Relaxed crystal structures

AgIn3As2S2 (P-4m2), relaxed in r2SCAN:
{"group": "P-4m2", "cell": {"a": 4.219, "c": 11.922}, "sites": [["Ag", "1a", 0, 0, 0], ["In", "1d", 0, 0, 0.5], ["In", "2f", 0.5, 0.5, 0.2393], ["As", "2g", 0, 0.5, 0.3692], ["S", "2g", 0, 0.5, 0.8778]]}

CdAlAsSe (Pmn21), relaxed in r2SCAN:
{"group": "Pmn2_1", "cell": {"a": 4.102, "b": 8.357, "c": 5.928}, "sites": [["Cd", "2a", 0, 0.152, 0], ["Al", "2a", 0, 0.6155, -0.0057], ["As", "2a", 0, 0.3934, 0.7238], ["Se", "2a", 0, 0.8665, 0.7877]]}

ZnAl4As4Se (Pmn21), relaxed in r2SCAN:
{"group": "Pmn2_1", "cell": {"a": 4.012, "b": 20.055, "c": 5.676}, "sites": [["Zn", "2a", 0, 0.0539, 0], ["Al", "2a", 0, 0.2498, -0.0139], ["Al", "2a", 0, 0.4502, -0.0131], ["Al", "2a", 0, 0.6504, -0.013], ["Al", "2a", 0, 0.8484, -0.003], ["As", "2a", 0, 0.1494, 0.7411], ["As", "2a", 0, 0.3501, 0.7372], ["As", "2a", 0, 0.5503, 0.737], ["As", "2a", 0, 0.7507, 0.7366], ["Se", "2a", 0, 0.9502, 0.7591]]}
